Relaxed surfaces of Nd2BiO2 (I4/mmm)

Miller indices refer to the conventional cell with roughly a = 4.0 Å, c = 13.6 Å. A slab's termination, or an adsorbate's site, needn't be the most stable one. Unless it was free, the lattice is the bulk crystal's, which may come from another functional.

A (103) slab (5 Bi, 10 Nd and 10 O atoms), relaxed in PBEsol:
25
Lattice="3.9733 0 0 -1.9867 9.1275 0 0 0 29.062" pbc="T T F"
O 1.987 2.549 7.724
Nd 0 3.437 8.452
Nd 1.987 0.395 8.569
Bi 1.987 6.39 8.604
O 0 1.285 9.258
O 1.987 0.056 10.793
Bi 1.987 3.912 11.507
Nd 0 6.96 11.512
Nd 0 0.935 11.583
O 1.987 7.877 12.294
O 0 6.557 13.788
Bi 1.987 1.344 14.531
Nd 0 4.362 14.502
Nd 1.987 7.453 14.56
O 1.987 5.259 15.274
O 0 3.939 16.768
Nd 0 1.753 17.479
Nd 1.987 4.856 17.55
Bi 0 7.904 17.555
O 1.987 2.632 18.269
O 0 1.403 19.804
Nd 1.987 2.293 20.493
Bi 0 5.426 20.458
Nd 1.987 8.379 20.61
O 1.987 0.139 21.338

A (101) slab (8 Bi, 16 Nd and 16 O atoms), relaxed in PBEsol:
40
Lattice="7.4621 0 0 2.1157 7.6599 0 0 0 30.7951" pbc="T T F"
Bi 7.305 0.018 8.423
O 4.942 4.804 8.614
O 3.743 1.053 8.652
Nd 5.324 2.615 9.024
Nd 6.362 6.538 8.965
Nd 3.323 5.296 10.24
Nd 2.184 1.433 10.28
O 3.79 3.072 10.6
O 4.91 6.896 10.641
Bi 6.459 0.255 11.42
Bi 7.539 4.108 11.397
O 2.735 1.3 12.535
O 3.787 5.144 12.521
Nd 4.341 2.931 12.864
Nd 5.414 6.741 12.896
Nd 1.08 1.768 14.093
Nd 2.135 5.589 14.091
O 2.694 3.379 14.44
O 3.749 7.208 14.442
Bi 5.376 0.595 15.329
Bi 6.375 4.404 15.466
O 1.595 1.619 16.355
O 2.655 5.451 16.353
Nd 3.208 3.231 16.702
Nd 4.27 7.07 16.705
Nd 7.41 2.068 17.931
Nd 8.452 5.918 17.899
O 1.553 3.699 18.26
O 2.618 7.514 18.274
Bi 4.212 0.891 19.398
Bi 5.292 4.744 19.375
O 7.961 1.926 20.195
O 8.957 5.762 20.154
Nd 2.105 3.566 20.515
Nd 3.082 7.363 20.555
Nd 6.427 2.383 21.771
Nd 7.504 6.121 21.83
O 8.008 3.946 22.143
O 6.809 0.195 22.181
Bi 4.446 4.98 22.372

A (102) slab (12 Bi, 24 Nd and 24 O atoms), relaxed in PBEsol with the first 26 atoms held:
60
Lattice="7.9467 0 0 0 15.947 0 0 0 25.8546" pbc="T T F"
O 1.987 1.017 11.205
O 5.96 1.017 11.205
Bi 1.987 5.004 11.205
Bi 5.96 5.004 11.205
O 1.987 8.99 11.205
O 5.96 8.99 11.205
Nd 0 2.041 11.794
Nd 3.973 2.041 11.794
Nd 1.987 14.95 12.339
Nd 5.96 14.95 12.339
O 0 0.027 12.927
O 3.973 0.027 12.927
O 0 8 12.927
O 3.973 8 12.927
Bi 0 11.987 12.927
Bi 3.973 11.987 12.927
Nd 1.987 9.025 13.516
Nd 5.96 9.025 13.516
Nd 0 5.986 14.061
Nd 3.973 5.986 14.061
Bi 1.987 3.024 14.65
Bi 5.96 3.024 14.65
O 1.987 7.01 14.65
O 5.96 7.01 14.65
O 1.987 14.984 14.65
O 5.96 14.984 14.65
O 1.987 2.741 7.714
O 5.96 2.896 7.708
Nd 0.035 3.766 8.315
Nd 3.938 3.766 8.315
Bi 1.987 6.429 8.468
Nd 1.987 0.797 8.968
Nd 5.96 0.862 8.963
O 0.005 1.848 9.465
O 3.969 1.848 9.465
O 3.986 10.024 9.464
O 7.934 10.024 9.464
Bi 3.988 13.855 9.588
Bi 7.932 13.855 9.588
Nd 1.987 10.96 10.005
Nd 5.96 10.984 10.05
Nd 0.009 8.03 10.595
Nd 3.964 8.03 10.595
Nd 0.009 15.944 15.259
Nd 3.964 15.944 15.259
Nd 1.987 13.014 15.849
Nd 5.96 12.99 15.805
Bi 3.988 10.119 16.266
Bi 7.932 10.119 16.266
O 0.005 6.179 16.389
O 3.969 6.179 16.389
O 3.986 13.95 16.391
O 7.934 13.95 16.391
Nd 1.987 7.23 16.886
Nd 5.96 7.165 16.892
Bi 1.987 1.598 17.387
Nd 0.035 4.261 17.54
Nd 3.938 4.261 17.54
O 5.96 5.132 18.147
O 1.987 5.286 18.14

A (105) slab (12 Bi, 24 Nd and 24 O atoms), relaxed in PBEsol:
60
Lattice="3.9733 0 0 0 24.2042 0 0 0 29.138" pbc="T T F"
Bi 0 23.851 8.049
O 1.987 5.156 8.335
O 0 17.664 8.298
Nd 0 15.445 8.487
Nd 1.987 2.879 8.754
Nd 0 5.874 9.233
Nd 1.987 18.322 9.268
O 1.987 15.94 9.374
O 0 3.61 9.59
Bi 1.987 8.74 10.026
Bi 0 21.231 9.953
O 0 14.084 10.336
Nd 0 11.693 10.768
O 1.987 2.126 10.861
Nd 1.987 24.008 11.013
Nd 1.987 14.77 11.462
O 1.987 12.452 11.6
Nd 0 2.78 11.817
O 0 0.493 12.016
Bi 0 17.842 12.065
Bi 1.987 5.714 12.262
O 0 10.846 12.833
Nd 0 8.507 13.036
Nd 1.987 20.711 13.049
O 1.987 23.007 13.087
Nd 1.987 11.512 13.81
O 1.987 9.222 14.009
O 0 21.32 14.064
Nd 0 23.646 14.068
Bi 0 14.383 14.363
Bi 1.987 2.356 14.775
O 0 7.517 15.129
Nd 1.987 17.296 15.07
O 1.987 19.622 15.074
Nd 0 5.226 15.328
Nd 1.987 8.232 16.102
O 0 17.935 16.051
Nd 0 20.232 16.089
O 1.987 5.892 16.305
Bi 0 11.024 16.876
O 1.987 16.246 17.122
Bi 1.987 23.101 17.073
Nd 1.987 13.959 17.321
O 0 4.287 17.538
Nd 0 1.969 17.676
Nd 0 16.934 18.125
O 0 14.613 18.277
Nd 1.987 5.045 18.37
O 1.987 2.654 18.802
Bi 0 7.998 19.112
Bi 1.987 19.712 19.185
O 1.987 13.129 19.548
O 0 0.798 19.764
Nd 1.987 10.864 19.905
Nd 0 22.62 19.87
Nd 0 13.86 20.384
Nd 1.987 1.293 20.651
O 0 11.583 20.803
O 1.987 23.279 20.84
Bi 1.987 17.092 21.089
